Relaxed structures: R-3c AlF3(10-14) on F-43m AlP(110)

2 cells of AlF3(10-14) on 3 of AlP(110), with [20-2-1] along [1-1-2]; the film is strained by −1.3% and −3.4% in the plane and +0.3% along its normal. The learned potential PET-MAD placed the film on the substrate, for up to three pairs of terminations. DFT then relaxed up to 6 Å on each side of the interface, with the rest of the substrate held and the rest of the film rigid, and the same atoms of each slab alone.

The strained slab of R-3c AlF3(10-14) alone (32 Al and 96 F atoms), relaxed in r2SCAN+rVV10:
128
Lattice="3.8633 5.4636 0 -7.7267 5.4636 0 0 0 33.6" pbc="T T F"
F 0.229 2.373 6.785
F -0.259 6.796 6.763
F -3.757 5.245 6.901
F -3.936 9.459 6.883
F -0.704 0.53 8.183
Al 0.72 1.607 8.16
F -4.577 3.277 8.21
Al 2.797 4.245 8.179
Al -3.181 4.376 8.184
F -1.653 5.294 8.188
Al -1.119 6.999 8.155
F -5.494 8.023 8.209
F -2.219 3.079 9.014
F 1.258 4.721 9.014
F -6.067 5.793 9.026
F -2.631 7.46 9.026
F 0.15 2.387 9.642
F -0.188 6.719 9.634
F -3.695 5.118 9.698
F -4.056 9.472 9.693
Al -1.316 2.779 10.585
F -0.796 4.476 10.601
Al -5.178 5.51 10.607
Al 0.67 5.472 10.584
F 2.097 6.527 10.6
F -4.668 7.212 10.62
Al -3.195 8.206 10.607
F -1.76 9.254 10.618
F -2.759 3.215 11.556
F 1.562 4.256 11.556
F -6.63 5.943 11.559
F -2.306 6.981 11.56
F -0.379 2.468 12.118
F -4.25 5.207 12.143
F 0.063 6.253 12.115
F -3.791 8.981 12.141
Al 0.535 1.242 13.094
Al -3.328 3.974 13.094
Al 2.466 3.974 13.095
F -1.888 5.003 13.097
F 2.958 5.676 13.092
Al -1.397 6.706 13.095
F -5.752 7.735 13.097
F -0.905 8.408 13.092
F -2.417 2.773 14.084
F 1.034 4.434 14.083
F -6.281 5.505 14.084
F -2.829 7.166 14.083
F -0.045 2.036 14.605
F -3.908 4.768 14.605
F -0.455 6.429 14.606
F -4.318 9.161 14.606
Al -1.477 2.495 15.596
F -0.985 4.197 15.593
Al -5.34 5.227 15.596
Al 0.456 5.227 15.595
F 1.895 6.257 15.598
F -4.848 6.929 15.593
Al -3.408 7.959 15.595
F -1.968 8.989 15.598
F -2.909 2.956 16.584
F 1.366 4.027 16.586
F -6.772 5.688 16.584
F -2.497 6.759 16.586
F -0.534 2.219 17.108
F -4.397 4.951 17.108
F -0.124 6.021 17.106
F -3.987 8.753 17.106
Al 0.376 1.017 18.096
Al -3.487 3.748 18.096
Al 2.307 3.749 18.097
F -2.048 4.778 18.1
F 2.799 5.451 18.095
Al -1.556 6.481 18.097
F -5.911 7.51 18.1
F -1.064 8.182 18.095
F -2.577 2.548 19.087
F 0.875 4.209 19.085
F -6.44 5.28 19.087
F -2.988 6.941 19.085
F -0.204 1.811 19.607
F -4.067 4.543 19.607
F -0.614 6.204 19.609
F -4.477 8.936 19.609
Al -1.636 2.27 20.599
F -1.144 3.972 20.596
Al -5.499 5.002 20.599
Al 0.297 5.002 20.598
F 1.736 6.032 20.601
F -5.007 6.704 20.596
Al -3.567 7.734 20.598
F -2.127 8.764 20.601
F -3.105 2.724 21.564
F 1.211 3.768 21.569
F -6.969 5.456 21.564
F -2.652 6.5 21.569
F -0.729 1.994 22.138
F -4.592 4.726 22.138
F -0.27 5.761 22.138
F -4.133 8.493 22.138
Al 0.162 0.77 23.1
Al -3.702 3.502 23.1
Al 2.146 3.464 23.103
F -2.227 4.493 23.085
F 2.59 5.184 23.084
Al -1.718 6.195 23.103
F -6.09 7.225 23.085
F -1.274 7.916 23.084
F -2.847 2.241 24.029
F 0.673 3.848 24.037
F -6.71 4.973 24.029
F -3.19 6.58 24.037
F -0.416 1.518 24.672
F -4.279 4.25 24.672
F -0.821 5.905 24.677
F -4.684 8.637 24.677
Al -1.944 1.984 25.532
F -1.39 3.676 25.494
Al 0.127 4.621 25.536
Al -5.808 4.715 25.532
F 1.545 5.7 25.492
F -5.253 6.408 25.494
Al -3.736 7.353 25.536
F -2.318 8.432 25.492
F -2.869 2.204 26.886
F 0.626 3.846 26.91
F -6.732 4.936 26.886
F -3.237 6.578 26.91

The strained slab of R-3c AlF3(10-14) alone (32 Al and 96 F atoms), relaxed in r2SCAN+rVV10:
128
Lattice="3.8633 5.4636 0 -7.7267 5.4636 0 0 0 34.56" pbc="T T F"
F -4.019 10.263 7.2
F -3.592 5.793 7.28
F -0.015 7.347 7.336
F 0.133 3.12 7.38
Al 1.166 2.866 8.646
Al 3.244 5.521 8.607
Al -2.66 5.575 8.623
F -6.912 6.583 8.645
F -2.107 7.271 8.644
Al -0.582 8.2 8.633
F -3.043 3.831 8.661
F 1.744 4.546 8.665
F -1.559 1.322 9.483
F -5.402 4.031 9.469
F -1.136 5.113 9.484
F -5.015 7.853 9.476
F -3.567 5.849 10.115
F -0.063 7.46 10.146
F -3.906 10.194 10.083
F 0.299 3.107 10.16
Al -4.433 7.103 11.044
Al -2.448 9.8 11.037
F -2.004 3.324 11.078
Al -0.57 4.374 11.065
F 0.905 5.366 11.075
F -5.861 6.052 11.056
Al 1.414 7.068 11.064
F -2.966 8.102 11.053
F -1 1.175 12.019
F -4.869 3.899 12.013
F -1.46 5.597 12.018
F -5.326 8.316 12.014
F 0.026 3.602 12.599
F -3.828 6.322 12.574
F 0.487 7.372 12.597
F -3.394 10.11 12.564
Al -0.436 0.408 13.553
F 1.005 1.439 13.556
Al -4.299 3.14 13.553
Al 1.496 3.139 13.553
F -2.858 4.17 13.556
F 1.987 4.841 13.551
Al -2.367 5.871 13.553
F -1.876 7.572 13.551
F -1.347 1.605 14.541
F -5.211 4.337 14.541
F -0.932 5.413 14.543
F -4.795 8.144 14.543
F 0.554 3.421 15.063
F -3.309 6.153 15.063
F 0.139 7.807 15.065
F -3.725 10.539 15.065
Al -2.287 1.886 16.054
F -1.797 3.587 16.052
Al -6.151 4.618 16.054
Al -0.356 4.618 16.055
F 1.085 5.649 16.057
F -5.66 6.319 16.052
Al -4.22 7.35 16.055
F -2.779 8.381 16.057
F -0.852 1.427 17.044
F -4.716 4.159 17.044
F -1.268 5.815 17.043
F -5.131 8.547 17.043
F 0.218 3.822 17.566
F -3.645 6.554 17.566
F 0.634 7.631 17.564
F -3.23 10.363 17.564
Al -0.277 0.633 18.556
F 1.164 1.664 18.558
Al -4.14 3.365 18.556
Al 1.655 3.364 18.555
F -2.699 4.396 18.558
F 2.146 5.066 18.553
Al -2.208 6.096 18.555
F -1.717 7.797 18.553
F -1.188 1.83 19.544
F -5.052 4.562 19.544
F -0.773 5.638 19.545
F -4.636 8.37 19.545
F -3.565 2.568 20.067
F 0.713 3.646 20.066
F -7.429 5.3 20.067
F -3.15 6.378 20.066
Al -2.128 2.111 21.056
F -1.638 3.812 21.054
Al -5.992 4.843 21.056
Al -0.197 4.843 21.057
F 1.244 5.874 21.059
F -5.501 6.544 21.054
Al -4.061 7.575 21.057
F -2.619 8.606 21.059
F -0.662 1.659 22.023
F -4.525 4.391 22.023
F -1.134 6.065 22.009
F -4.997 8.797 22.009
F -3.051 2.389 22.59
F 0.356 4.087 22.602
F -6.914 5.12 22.59
F -3.508 6.819 22.602
Al 1.815 3.643 23.546
F 2.32 5.344 23.544
Al -2.049 6.374 23.546
F -1.543 8.076 23.544
Al -0.078 0.882 23.563
Al -3.941 3.613 23.563
F -2.495 4.653 23.551
F -6.359 7.385 23.551
F -0.563 5.974 24.448
F -4.426 8.706 24.448
F -0.916 2.121 24.551
F -4.78 4.853 24.551
F -3.36 2.857 25.135
F 0.936 3.91 25.119
F -7.223 5.589 25.135
F -2.927 6.642 25.119
Al -0.006 5.224 25.941
F 1.534 6.112 25.898
Al -3.869 7.956 25.941
F -2.33 8.844 25.898
Al -1.888 2.373 26.029
F -1.387 4.099 25.955
Al -5.752 5.104 26.029
F -5.25 6.83 25.955
F -0.541 6.104 27.239
F -4.404 8.836 27.239
F -1.38 2.224 27.594
F -5.243 4.956 27.594

The strained slab of R-3c AlF3(10-14) alone (32 Al and 96 F atoms), relaxed in r2SCAN+rVV10:
128
Lattice="3.8633 5.4636 0 -7.7267 5.4636 0 0 0 33.6" pbc="T T F"
F -2.368 1.938 6.717
F -2.806 6.336 6.723
F 1.186 3.457 6.846
F -6.363 4.721 6.809
Al -1.472 1.724 8.085
F -0.931 3.426 8.109
Al 0.6 4.342 8.112
Al -5.37 4.473 8.105
F 1.996 5.442 8.133
F -4.805 6.159 8.139
Al -3.297 7.115 8.091
F -1.876 8.192 8.117
F 0.049 1.262 8.95
F -3.833 4.002 8.947
F -0.36 5.638 8.947
F -4.241 8.396 8.951
F -2.388 2.001 9.572
F 1.115 3.603 9.625
F -6.247 4.72 9.615
F -2.73 6.342 9.576
Al -3.248 3.248 10.514
F -1.782 4.246 10.527
F 3.048 4.932 10.543
Al -1.264 5.943 10.513
Al -7.11 5.982 10.53
F -5.638 6.977 10.542
F -0.813 7.659 10.526
Al -5.127 8.676 10.531
F -0.276 1.737 11.487
F -4.134 4.463 11.488
F 0.182 5.51 11.483
F -3.683 8.241 11.488
F -2.644 2.47 12.047
F -2.197 6.258 12.047
F 1.671 3.517 12.064
F -6.513 5.204 12.062
Al -1.181 2.018 13.022
F -0.691 3.719 13.021
Al -5.045 4.75 13.022
Al 0.75 4.75 13.023
F 2.191 5.781 13.026
F -4.554 6.451 13.021
Al -3.114 7.482 13.023
F -1.673 8.512 13.026
F 0.254 1.559 14.013
F -3.61 4.291 14.013
F -0.162 5.947 14.011
F -4.025 8.678 14.011
F -2.123 2.3 14.533
F 1.325 3.954 14.535
F -5.987 5.031 14.533
F -2.539 6.685 14.535
Al -3.034 3.497 15.524
F -1.593 4.527 15.527
F 3.252 5.197 15.522
Al -6.897 6.228 15.524
Al -1.102 6.228 15.524
F -5.456 7.259 15.527
F -0.611 7.929 15.522
Al -4.965 8.96 15.524
F -0.082 1.962 16.512
F -3.946 4.693 16.512
F 0.333 5.769 16.514
F -3.53 8.501 16.514
F -2.459 2.7 17.036
F 1.819 3.778 17.034
F -6.323 5.432 17.036
F -2.044 6.51 17.034
Al -1.022 2.243 18.025
F -0.532 3.944 18.023
Al -4.886 4.975 18.025
Al 0.909 4.975 18.026
F 2.35 6.006 18.028
F -4.395 6.676 18.023
Al -2.954 7.707 18.026
F -1.513 8.738 18.028
F 0.413 1.784 19.015
F -3.45 4.516 19.015
F -0.002 6.172 19.014
F -3.866 8.904 19.014
F -1.964 2.525 19.536
F 1.484 4.179 19.537
F -5.828 5.256 19.536
F -2.38 6.91 19.537
Al -2.875 3.722 20.527
F -1.434 4.752 20.529
F 3.411 5.423 20.524
Al -6.738 6.454 20.527
Al -0.943 6.453 20.526
F -5.297 7.484 20.529
F -0.452 8.154 20.524
Al -4.806 9.185 20.526
F 0.078 2.216 21.5
F -3.786 4.948 21.5
F 0.517 6.01 21.498
F -3.346 8.742 21.498
F -2.302 2.953 22.061
F 2.007 4.001 22.066
F -6.165 5.685 22.061
F -1.856 6.733 22.066
Al -0.85 2.509 23.03
F -0.357 4.213 22.996
Al -4.714 5.241 23.03
Al 1.105 5.225 23.028
F 2.561 6.254 23.002
F -4.22 6.944 22.996
Al -2.758 7.957 23.028
F -1.302 8.986 23.002
F 0.616 2.139 23.978
F -3.247 4.87 23.978
F 0.269 6.479 23.979
F -3.595 9.21 23.979
F -1.727 2.773 24.61
F 1.653 4.487 24.6
F -5.59 5.505 24.61
F -2.211 7.219 24.6
F -0.255 0.291 25.344
F -4.118 3.023 25.344
F -1.197 5.049 25.338
F -5.06 7.781 25.338
Al -2.674 4.052 25.46
Al -6.537 6.784 25.46
Al -0.7 6.759 25.456
Al -4.564 9.491 25.456
F 0.856 1.86 26.977
F -3.008 4.591 26.977
F -0.085 6.622 26.98
F -3.948 9.354 26.98
